Relaxed point defects in ZrSiO4 (I41/amd)

Each is one defect in a periodic cell, named by the atoms that it adds and removes. Nearby atoms may have rearranged, and its site needn't be the most stable one. Unless it was free, the lattice is the bulk crystal's, which may come from another functional.

One interstitial Ag atom (AgO64Si16Zr16, charge +1), loosely relaxed in r2SCAN:
97
Lattice="6.6236 -6.6236 5.9887 6.6236 6.6236 5.9887 -6.6236 -6.6236 5.9887" pbc="T T T"
Ag 1.586 0.063 2.227
O 1.227 -1.988 2.728
O -1.206 -1.679 2.651
Si -0.025 -1.739 3.762
Zr 3.39 1.717 3.779
O 3.321 -0.442 4.134
O 3.394 -2.888 4.175
O 0.047 -0.436 4.739
O -0.074 -2.898 4.875
Zr 0.005 -4.974 5.238
Si 3.325 -1.65 5.233
O 4.504 -4.96 5.637
O -2.073 -4.899 5.603
O 2.097 1.647 5.629
O -4.532 -5.015 5.74
O 2.081 -4.966 5.661
O 4.526 1.659 5.668
O 2.089 -1.671 6.286
O 4.536 -1.615 6.31
Si 3.301 -4.965 6.733
Si -3.23 -4.942 6.718
Zr 0 -1.656 6.744
Zr 6.626 -1.61 6.72
Si 3.293 1.651 6.735
Zr 6.558 4.886 6.697
O 6.527 -3.659 7.107
O 6.586 2.852 7.125
O -0.018 -6.186 7.167
O 6.344 -6.075 7.17
O -0.001 -3.744 7.179
O 6.632 0.442 7.156
O -2.981 -6.192 7.756
O 3.305 -6.186 7.804
O -3.29 -3.758 7.825
O 3.307 -3.743 7.801
O 3.294 0.434 7.807
O 3.292 2.876 7.798
Zr -3.157 -8.437 8.231
Zr 3.315 -8.277 8.243
Si -0.001 -4.965 8.235
Si 6.441 -4.785 8.232
Zr 3.311 -1.657 8.231
Si 6.62 1.656 8.231
O 1.251 -8.26 8.649
O -1.159 -8.313 8.651
O 5.398 -1.65 8.666
O -1.224 -1.637 8.666
O 1.222 -1.64 8.657
O 7.839 -1.649 8.66
O 1.213 -4.976 9.309
O -1.197 -4.932 9.34
O 7.732 -4.7 9.294
O 5.398 1.655 9.286
O 7.841 1.674 9.299
O 5.317 -4.868 9.36
Si 0.052 -8.279 9.731
Zr 3.266 -4.971 9.745
Si 0.003 -1.639 9.726
Si 6.62 -1.646 9.733
Zr 9.929 1.635 9.739
Zr 3.312 1.654 9.722
O 3.304 -9.504 10.153
O 3.319 -7.062 10.156
O 3.273 -2.879 10.155
O 9.945 -2.864 10.158
O 3.324 -0.436 10.179
O 9.929 -0.436 10.157
O 0.035 -9.497 10.787
O 0.009 -7.05 10.788
O -0.007 -2.871 10.796
O 6.615 -2.852 10.827
O 0.007 -0.445 10.836
O 6.621 -0.425 10.804
Zr -0.026 -11.568 11.212
Si 3.316 -8.284 11.227
Zr 0.005 -4.974 11.226
Zr 6.597 -4.944 11.245
Si 3.305 -1.67 11.235
Si 9.923 -1.647 11.226
O 2.082 -4.976 11.667
O 4.526 -5.005 11.667
O 2.093 -8.289 12.297
O 4.535 -8.272 12.302
O 2.093 -1.671 12.329
O 4.544 -1.735 12.291
O 8.714 -1.651 12.298
O 11.14 -1.67 12.295
Si 3.31 -5.02 12.725
Zr 6.642 -1.651 12.711
O 6.636 -6.188 13.134
O 6.642 -3.752 13.155
O 3.288 -6.22 13.806
O 3.345 -3.809 13.805
Zr 3.307 -8.28 14.211
Si 6.633 -4.979 14.222
O 5.407 -4.987 15.291
O 7.843 -4.98 15.31

One interstitial Ag atom (AgO64Si16Zr16, charge +3), loosely relaxed in r2SCAN:
97
Lattice="6.6236 -6.6236 5.9887 6.6236 6.6236 5.9887 -6.6236 -6.6236 5.9887" pbc="T T T"
O 1.257 -1.765 2.601
O -1.19 -1.938 2.767
Zr 3.358 1.648 3.735
Si 0.191 -1.873 3.772
O 3.311 -0.453 4.144
O 3.302 -2.893 4.156
O 0.026 -0.479 4.65
O 0.145 -2.963 4.901
Si 3.316 -1.668 5.223
Zr 0.013 -5.041 5.254
O -4.54 -5.018 5.663
O -2.086 -4.964 5.655
O 2.11 -5.033 5.663
O 4.573 -4.95 5.686
O 2.106 1.618 5.665
O 4.542 1.636 5.659
O 4.534 -1.68 6.297
O 2.08 -1.623 6.286
Zr 6.69 4.883 6.649
Si -3.306 -4.977 6.728
Si 3.326 -4.962 6.72
Zr 6.635 -1.607 6.699
Si 3.329 1.604 6.725
Zr 0.008 -1.704 6.793
O 6.76 -3.684 7.055
O 6.631 0.443 7.148
O -0.006 -6.211 7.158
O 0 -3.769 7.185
O 6.609 2.866 7.154
O 6.648 -6.166 7.281
O -3.312 -6.194 7.805
O 3.354 -6.205 7.815
O -3.317 -3.751 7.796
O 3.247 -3.758 7.808
O 3.345 0.41 7.807
O 3.302 2.826 7.794
Zr 3.141 -8.434 8.181
Zr -3.264 -8.295 8.209
Si -0.03 -4.995 8.227
Si 6.809 -4.787 8.171
Zr 3.329 -1.644 8.203
Si 6.636 1.644 8.237
O -1.223 -8.278 8.631
O 1.183 -8.264 8.626
O 5.419 -1.685 8.631
O -1.206 -1.656 8.651
O 7.86 -1.663 8.65
O 1.232 -1.645 8.658
Ag 5.246 -6.636 8.988
O 5.438 -4.708 9.196
O -1.223 -4.989 9.313
O 1.184 -5.005 9.311
O 7.878 -4.885 9.345
O 7.862 1.647 9.293
O 5.42 1.663 9.311
Si -0.028 -8.274 9.715
Si 6.634 -1.662 9.705
Si 0.009 -1.648 9.725
Zr 3.329 1.623 9.738
Zr 9.947 1.641 9.704
Zr 3.14 -4.836 9.764
O 3.244 -9.513 10.133
O 3.315 -7.067 10.129
O 3.305 -2.848 10.144
O 3.345 -0.431 10.132
O 9.984 -2.887 10.163
O 9.973 -0.444 10.158
O 0.001 -9.501 10.755
O -0.005 -7.056 10.785
O 0.021 -2.886 10.787
O 6.615 -2.884 10.789
O 6.629 -0.463 10.794
O -0.001 -0.449 10.829
Zr 0.013 -11.565 11.148
Si 3.314 -8.307 11.221
Zr -0.025 -4.988 11.234
Si 9.974 -1.663 11.227
Si 3.33 -1.626 11.214
Zr 6.689 -4.897 11.291
O 4.539 -4.998 11.571
O 2.09 -4.94 11.655
O 4.572 -8.311 12.243
O 2.104 -8.252 12.286
O 4.544 -1.658 12.279
O 8.715 -1.696 12.276
O 2.106 -1.64 12.27
O 11.163 -1.654 12.358
Si 3.35 -4.983 12.702
Zr 6.598 -1.654 12.698
O 6.625 -6.198 13.094
O 6.646 -3.758 13.142
O 3.343 -6.204 13.77
O 3.366 -3.758 13.765
Zr 3.32 -8.285 14.217
Si 6.634 -5 14.2
O 5.42 -4.994 15.275
O 7.857 -5.003 15.267

One interstitial Ag atom (AgO64Si16Zr16, charge -1), loosely relaxed in r2SCAN:
97
Lattice="6.6236 -6.6236 5.9887 6.6236 6.6236 5.9887 -6.6236 -6.6236 5.9887" pbc="T T T"
O 1.239 -1.806 2.671
O -1.214 -1.661 2.679
Si 0.025 -1.694 3.741
Zr 3.282 1.699 3.759
O 3.23 -2.799 4.104
O 3.284 -0.4 4.15
O 0.03 -2.895 4.835
O 0.048 -0.46 4.795
Si 3.308 -1.628 5.227
Zr 0.177 -4.977 5.283
O 4.485 -4.494 5.396
O -4.345 -4.797 5.64
O 2.249 -5.079 5.715
O -1.917 -4.903 5.65
O 2.113 1.664 5.669
O 4.54 1.664 5.672
O 2.113 -1.671 6.328
O 4.548 -1.623 6.273
Si -3.108 -4.846 6.713
Zr 0.021 -1.651 6.738
Zr 6.642 -1.67 6.74
Zr 6.464 4.849 6.718
Si 3.638 -5.051 6.762
Si 3.324 1.649 6.751
Ag -5.274 -6.389 7.124
O 5.276 -5.745 7.054
O 0.026 -6.196 7.204
O 0.078 -3.744 7.187
O 6.612 -3.674 7.196
O 6.669 0.417 7.165
O 6.636 2.827 7.156
O -3.119 -6.13 7.769
O 3.448 -3.782 7.826
O -3.212 -3.696 7.838
O 3.332 0.418 7.808
O 3.31 2.87 7.82
O 3.095 -6.201 7.89
Zr -3.275 -8.336 8.248
Si 6.45 -5.02 8.161
Zr 3.334 -1.697 8.222
Si 6.65 1.621 8.248
Zr 3.279 -8.244 8.268
Si 0.021 -4.962 8.259
O -1.203 -1.645 8.642
O -1.218 -8.301 8.687
O 1.216 -8.297 8.661
O 1.24 -1.645 8.703
O 5.415 -1.62 8.663
O 7.863 -1.628 8.691
O -1.218 -4.955 9.314
O 7.79 -4.854 9.337
O 5.431 1.639 9.292
O 7.874 1.651 9.318
O 5.397 -4.956 9.425
O 1.207 -4.921 9.36
Si 0.016 -8.278 9.741
Zr 3.306 -4.976 9.736
Si -0.01 -1.641 9.742
Si 6.628 -1.641 9.743
Zr 3.359 1.671 9.729
Zr 9.963 1.703 9.731
O 3.352 -9.472 10.141
O 3.341 -2.876 10.141
O 3.305 -7.05 10.196
O 9.916 -2.852 10.158
O 3.331 -0.427 10.197
O 9.988 -0.418 10.174
O 0.066 -9.479 10.811
O 0.014 -7.046 10.79
O -0.057 -2.881 10.798
O 6.595 -2.845 10.828
O -0.094 -0.444 10.839
O 6.634 -0.421 10.817
Si 3.331 -8.281 11.243
Zr 0.006 -4.982 11.223
Zr 6.637 -4.958 11.204
Si 3.337 -1.679 11.223
Si 9.881 -1.643 11.228
Zr -0.109 -11.543 11.258
O 4.549 -4.979 11.684
O 2.097 -4.946 11.669
O 2.117 -8.287 12.321
O 4.56 -8.281 12.299
O 2.101 -1.754 12.282
O 4.539 -1.672 12.315
O 8.666 -1.651 12.288
O 11.065 -1.703 12.331
Si 3.325 -4.974 12.726
Zr 6.621 -1.663 12.736
O 6.698 -6.203 13.132
O 6.664 -3.751 13.158
O 3.301 -6.193 13.79
O 3.342 -3.756 13.801
Zr 3.326 -8.242 14.233
Si 6.68 -4.989 14.215
O 5.42 -5.02 15.224
O 7.87 -4.993 15.318

One interstitial Ag atom (AgO64Si16Zr16, charge -3), loosely relaxed in r2SCAN:
97
Lattice="6.6236 -6.6236 5.9887 6.6236 6.6236 5.9887 -6.6236 -6.6236 5.9887" pbc="T T T"
Ag 1.658 0.294 1.499
O 1.229 -1.822 2.685
O -1.214 -1.651 2.678
Si 0.015 -1.7 3.749
Zr 3.302 1.692 3.679
O 3.26 -2.799 4.1
O 3.332 -0.404 4.127
O 0.005 -2.901 4.844
O 0.029 -0.469 4.799
Si 3.307 -1.626 5.213
Zr 0.137 -4.996 5.293
O 4.529 -4.533 5.399
O -2.001 -4.97 5.561
O -4.37 -4.752 5.576
O 2.267 -5.049 5.68
O 2.085 1.635 5.661
O 4.529 1.599 5.743
O 2.094 -1.679 6.299
O 4.528 -1.627 6.284
Si 3.645 -5.065 6.731
Zr -0.004 -1.698 6.75
Zr 6.627 -1.66 6.73
Zr 6.543 4.948 6.744
Si -3.102 -5.022 6.794
Si 3.28 1.622 6.755
O 5.334 -5.806 7.045
O 0.198 -6.223 7.124
O -0.111 -3.798 7.172
O 6.586 -3.685 7.188
O 6.678 0.42 7.177
O 6.623 2.862 7.167
O 3.115 -6.225 7.846
O 3.424 -3.799 7.799
O -3.276 -3.682 7.782
O 3.268 0.393 7.819
O 3.284 2.856 7.816
O -2.017 -5.804 7.924
Zr -3.231 -8.305 8.224
Zr 3.3 -8.271 8.243
Si -0.337 -5.064 8.241
Si 6.415 -5.022 8.178
Zr 3.316 -1.7 8.219
Si 6.645 1.643 8.242
O -1.166 -8.342 8.657
O 1.249 -8.307 8.674
O 1.218 -1.678 8.67
O -1.216 -1.627 8.687
O 5.394 -1.633 8.654
O 7.839 -1.646 8.666
O 1.045 -5.049 9.288
O 5.418 1.634 9.274
O 7.863 1.67 9.322
O 5.312 -4.969 9.41
O 7.681 -4.752 9.396
O -1.215 -4.525 9.574
Si 0.037 -8.279 9.739
Zr 3.176 -4.996 9.677
Si 6.612 -1.654 9.726
Zr 9.967 1.704 9.728
Si 0.006 -1.624 9.757
Zr 3.341 1.666 9.761
O 3.384 -9.455 10.122
O 3.305 -2.9 10.126
O 9.862 -2.852 10.142
O 3.293 -7.049 10.18
O 3.281 -0.47 10.171
O 9.981 -0.421 10.176
O 0.072 -9.475 10.817
O -0.047 -7.044 10.783
O 6.552 -2.83 10.836
O -0.018 -0.4 10.842
O 6.645 -0.425 10.778
O 0.055 -2.797 10.871
Si 3.323 -8.279 11.232
Zr 6.592 -4.957 11.201
Zr -0.028 -4.918 11.228
Si 3.296 -1.701 11.222
Si 9.898 -1.656 11.219
Zr 0.017 -11.553 11.288
O 2.073 -4.955 11.636
O 4.517 -4.989 11.685
O 2.095 -8.271 12.29
O 4.542 -8.259 12.305
O 2.083 -1.823 12.286
O 4.527 -1.652 12.29
O 8.688 -1.686 12.286
O 11.102 -1.718 12.3
Si 3.29 -4.982 12.717
Zr 6.636 -1.646 12.716
O 6.67 -6.23 13.139
O 6.655 -3.765 13.141
O 3.255 -6.206 13.78
O 3.309 -3.763 13.791
Zr 3.308 -8.282 14.226
Si 6.655 -4.999 14.203
O 5.404 -5.023 15.211
O 7.852 -4.987 15.295

One interstitial Ag atom (AgO64Si16Zr16, charge -2, atomic moments summing to 0.8 μB), loosely relaxed in r2SCAN:
97
Lattice="6.6236 -6.6236 5.9887 6.6236 6.6236 5.9887 -6.6236 -6.6236 5.9887" pbc="T T T"
Ag 1.901 0.179 1.726
O 1.233 -1.808 2.745
O -1.222 -1.665 2.676
Zr 3.388 1.697 3.68
Si -0.019 -1.688 3.761
O 3.365 -0.446 4.11
O 3.38 -2.884 4.179
O -0.051 -2.884 4.85
O -0.018 -0.433 4.788
Zr -0.001 -4.976 5.244
Si 3.313 -1.633 5.218
O -2.094 -4.966 5.547
O 2.097 -4.921 5.615
O 4.516 -4.942 5.647
O -4.485 -4.809 5.621
O 2.059 1.635 5.653
O 4.52 1.573 5.747
O 2.067 -1.647 6.263
O 4.51 -1.62 6.318
Si 3.287 -4.958 6.709
Zr -0.028 -1.691 6.749
Zr 6.61 -1.606 6.712
Si 3.259 1.631 6.743
Zr 6.637 4.944 6.737
Si -3.151 -5.029 6.814
O 0.21 -6.198 7.088
O 6.53 -3.658 7.149
O 6.36 -6.063 7.201
O -0.145 -3.777 7.153
O 6.646 0.42 7.18
O 6.613 2.846 7.162
O 3.271 -6.183 7.773
O -3.304 -3.666 7.762
O 3.237 -3.736 7.772
O 3.228 0.423 7.837
O 3.281 2.869 7.801
O -1.974 -5.738 7.915
Zr -3.174 -8.416 8.228
Zr 3.341 -8.285 8.213
Si -0.338 -5.046 8.216
Zr 3.291 -1.651 8.227
Si 6.618 1.645 8.237
Si 6.418 -4.818 8.267
O -1.132 -8.312 8.626
O 1.203 -1.673 8.634
O 7.82 -1.658 8.639
O 1.277 -8.276 8.675
O -1.23 -1.613 8.698
O 5.379 -1.633 8.658
O 1.061 -5.065 9.25
O 5.231 -4.876 9.339
O 7.657 -4.809 9.339
O 5.387 1.635 9.279
O 7.836 1.667 9.308
O -1.182 -4.498 9.58
Si 0.053 -8.259 9.726
Zr 3.134 -4.98 9.685
Si 6.608 -1.651 9.715
Si 0.014 -1.617 9.746
Zr 9.931 1.642 9.733
Zr 3.289 1.667 9.762
O 3.352 -9.468 10.127
O 3.309 -7.043 10.14
O 3.339 -2.901 10.09
O 9.867 -2.845 10.145
O 3.249 -0.473 10.192
O 9.912 -0.418 10.166
O 0.003 -9.47 10.795
O -0.045 -7.031 10.778
O 6.589 -2.845 10.812
O 0.062 -0.375 10.799
O 6.637 -0.425 10.766
O 0.087 -2.793 10.852
Zr 0.027 -11.547 11.22
Si 3.311 -8.265 11.212
Zr 6.576 -4.956 11.231
Zr -0.035 -4.894 11.24
Si 3.317 -1.733 11.223
Si 9.922 -1.647 11.222
O 2.069 -4.991 11.633
O 4.506 -4.984 11.674
O 2.071 -8.252 12.258
O 4.52 -8.241 12.296
O 2.154 -2.015 12.288
O 4.563 -1.657 12.277
O 8.713 -1.676 12.296
O 11.135 -1.637 12.283
Si 3.283 -5.012 12.714
Zr 6.66 -1.618 12.703
O 6.619 -3.75 13.14
O 6.606 -6.202 13.157
O 3.26 -6.223 13.79
O 3.319 -3.828 13.827
Zr 3.296 -8.296 14.218
Si 6.611 -4.969 14.211
O 5.398 -4.964 15.292
O 7.826 -4.94 15.283

One interstitial Ag atom (AgO64Si16Zr16, charge +2, atomic moments summing to 0.9 μB), loosely relaxed in r2SCAN:
97
Lattice="6.6236 -6.6236 5.9887 6.6236 6.6236 5.9887 -6.6236 -6.6236 5.9887" pbc="T T T"
O 1.261 -1.742 2.615
O -1.168 -2.007 2.738
Zr 3.351 1.646 3.736
Si 0.16 -1.859 3.767
O 3.319 -0.452 4.149
O 3.31 -2.891 4.156
O 0.041 -0.501 4.705
O 0.152 -2.965 4.896
Zr 0.015 -5.03 5.247
Si 3.321 -1.668 5.227
O 2.106 -5.015 5.646
O -4.523 -5.009 5.65
O -2.079 -4.966 5.656
O 4.562 -4.956 5.693
O 2.105 1.62 5.662
O 4.543 1.637 5.661
O 4.543 -1.68 6.296
O 2.097 -1.633 6.3
Si -3.302 -4.977 6.726
Si 3.309 -4.967 6.721
Zr 6.638 -1.619 6.703
Si 3.325 1.606 6.724
Zr 6.68 4.897 6.675
Zr 0.013 -1.69 6.767
O 6.772 -3.682 7.057
O 6.63 0.435 7.148
O 6.64 2.853 7.132
O 0.005 -6.209 7.16
O 6.66 -6.146 7.237
O -0.001 -3.765 7.182
O -3.305 -6.195 7.801
O 3.288 -6.203 7.807
O -3.31 -3.753 7.796
O 3.246 -3.755 7.804
O 3.344 0.409 7.804
O 3.294 2.827 7.793
Zr 3.166 -8.421 8.19
Zr -3.273 -8.293 8.211
Si -0.024 -4.988 8.227
Si 6.779 -4.795 8.18
Zr 3.329 -1.649 8.206
Si 6.639 1.645 8.229
O -1.223 -8.277 8.633
O 1.185 -8.287 8.622
O -1.206 -1.654 8.644
O 5.421 -1.683 8.639
O 7.864 -1.664 8.657
O 1.231 -1.644 8.656
Ag 5.204 -6.635 8.989
O 5.456 -4.637 9.215
O -1.224 -4.991 9.308
O 1.185 -4.982 9.316
O 7.882 -4.908 9.333
O 7.865 1.644 9.285
O 5.421 1.661 9.301
Si -0.022 -8.28 9.714
Si 6.638 -1.666 9.712
Si 0.007 -1.649 9.722
Zr 3.328 1.628 9.733
Zr 9.949 1.641 9.709
Zr 3.165 -4.848 9.753
O 3.247 -9.515 10.137
O 3.263 -7.067 10.136
O 3.295 -2.848 10.145
O 3.344 -0.431 10.135
O 9.985 -2.887 10.162
O 9.968 -0.444 10.157
O 0 -9.505 10.757
O 0.006 -7.06 10.781
O 0.011 -2.882 10.788
O 6.642 -2.875 10.809
O -0.002 -0.451 10.826
O 6.629 -0.457 10.792
Zr 0.017 -11.579 11.174
Si 3.302 -8.302 11.219
Zr -0.017 -4.984 11.231
Si 9.971 -1.662 11.227
Si 3.326 -1.628 11.216
Zr 6.679 -4.915 11.266
O 4.538 -4.999 11.575
O 2.095 -4.942 11.651
O 4.562 -8.308 12.241
O 2.103 -8.263 12.298
O 4.544 -1.659 12.278
O 8.72 -1.698 12.279
O 2.104 -1.641 12.275
O 11.162 -1.65 12.353
Si 3.348 -4.983 12.702
Zr 6.606 -1.661 12.697
O 6.623 -6.195 13.1
O 6.636 -3.763 13.141
O 3.341 -6.202 13.77
O 3.365 -3.758 13.766
Zr 3.324 -8.285 14.215
Si 6.631 -4.998 14.205
O 5.419 -4.994 15.283
O 7.855 -5.003 15.271
